Relaxed structures from a DFT study of the gas-phase reaction SiCl3(CH2CH2CH3) + Si(NH2)(OSiH3)3 → SiCl2(NH2)(CH2CH2CH3) + SiCl(OSiH3)3; second reactant: a molecular model of an amino group on oxide, surface modeled: silicon oxynitride

They can include metastable forms and fragments. Learned potentials proposed many of the starting structures.

A free molecule (3 C, 2 Cl, 9 H, 1 N and 1 Si atoms, singlet), relaxed in ωB97X-D3(BJ):
16
pbc="F F F"
C -0.998 -0.607 -2.285
H -1.496 -1.545 -1.986
H -1.646 -0.101 -3.018
H -0.059 -0.878 -2.795
C -0.729 0.282 -1.072
H -1.684 0.568 -0.6
H -0.261 1.226 -1.401
C 0.172 -0.389 -0.027
H 1.138 -0.68 -0.476
H -0.294 -1.322 0.339
Si 0.563 0.656 1.446
N 1.564 -0.158 2.552
H 1.285 -1.057 2.917
H 2.098 0.368 3.227
Cl -1.221 1.281 2.274
Cl 1.567 2.357 0.905

The products' complex (3 C, 3 Cl, 18 H, 1 N, 3 O and 5 Si atoms, singlet), relaxed in ωB97X-D3(BJ):
33
pbc="F F F"
C 2.821 2.624 -0.348
H 3.106 1.572 -0.176
H 2.817 2.791 -1.438
H 3.606 3.262 0.088
C 1.452 2.925 0.261
H 1.199 3.987 0.105
H 1.493 2.78 1.353
C 0.343 2.044 -0.326
H 0.268 2.189 -1.418
H 0.584 0.978 -0.177
Si -1.347 2.341 0.355
Cl -1.228 2.313 2.419
Cl -1.996 4.216 -0.166
Cl 1.414 -1.795 -0.925
N -2.523 1.259 -0.232
H -3.468 1.595 -0.342
H -2.504 0.304 0.099
Si -0.449 -1.994 -0.083
O -0.552 -0.994 1.184
Si 0.383 -0.853 2.548
H 1.345 0.258 2.368
H -0.501 -0.614 3.707
H 1.129 -2.126 2.73
O -0.627 -3.525 0.38
Si 0.224 -4.937 0.298
H 0.497 -5.278 -1.119
H -0.611 -5.988 0.924
H 1.503 -4.794 1.036
O -1.565 -1.575 -1.158
Si -1.676 -0.879 -2.655
H -1.311 -1.901 -3.668
H -0.75 0.27 -2.766
H -3.079 -0.457 -2.855

The reactants' complex (3 C, 3 Cl, 18 H, 1 N, 3 O and 5 Si atoms, singlet), relaxed in ωB97X-D3(BJ):
33
pbc="F F F"
C 3.286 -0.148 1.315
H 2.979 -0.477 0.31
H 3.819 -0.984 1.796
H 3.997 0.684 1.197
C 2.07 0.272 2.14
H 2.393 0.631 3.131
H 1.574 1.13 1.656
C 1.06 -0.871 2.312
H 1.5 -1.705 2.886
H 0.758 -1.275 1.331
Si -0.49 -0.37 3.162
Cl -0.123 0.407 5.007
Cl -1.495 1.046 2.086
Cl -1.75 -1.961 3.392
N -1.439 -1.735 -0.241
H -1.973 -1.614 0.603
H -1.431 -2.688 -0.565
Si -1.022 -0.468 -1.281
O -0.797 -1.121 -2.754
Si 0.083 -0.771 -4.094
H -0.556 0.332 -4.855
H 0.139 -1.99 -4.937
H 1.461 -0.365 -3.714
O -2.155 0.7 -1.334
Si -3.691 1.009 -0.852
H -4.159 -0.042 0.088
H -4.584 1.04 -2.037
H -3.722 2.328 -0.174
O 0.359 0.289 -0.843
Si 0.856 1.833 -1.118
H 0.478 2.252 -2.494
H 2.332 1.871 -0.98
H 0.243 2.764 -0.139

The products' complex (3 C, 3 Cl, 18 H, 1 N, 3 O and 5 Si atoms, singlet), relaxed in ωB97X-D3(BJ):
33
pbc="F F F"
C 3.317 0.452 0.94
H 4.092 1.225 1.062
H 3.62 -0.428 1.53
H 3.3 0.156 -0.122
C 1.951 0.974 1.382
H 1.982 1.237 2.453
H 1.207 0.166 1.285
C 1.483 2.189 0.568
H 2.229 3.001 0.627
H 1.385 1.926 -0.499
Si -0.133 2.882 1.135
Cl 0.837 -0.986 -1.637
Cl 0.121 3.602 3.053
Cl -0.695 4.504 0.014
N -1.389 1.744 1.016
H -2.341 2.027 1.193
H -1.232 0.782 1.282
Si -1.022 -1.368 -0.862
O -2.044 -0.253 -1.386
Si -2.068 1.253 -2.073
H -3.109 2.069 -1.413
H -0.737 1.891 -1.995
H -2.432 1.067 -3.501
O -0.927 -1.334 0.755
Si -0.26 -2.337 1.891
H 1.089 -2.764 1.446
H -0.165 -1.559 3.148
H -1.129 -3.522 2.083
O -1.462 -2.849 -1.324
Si -1.381 -3.739 -2.713
H -1.502 -2.842 -3.889
H -0.086 -4.459 -2.761
H -2.5 -4.709 -2.691
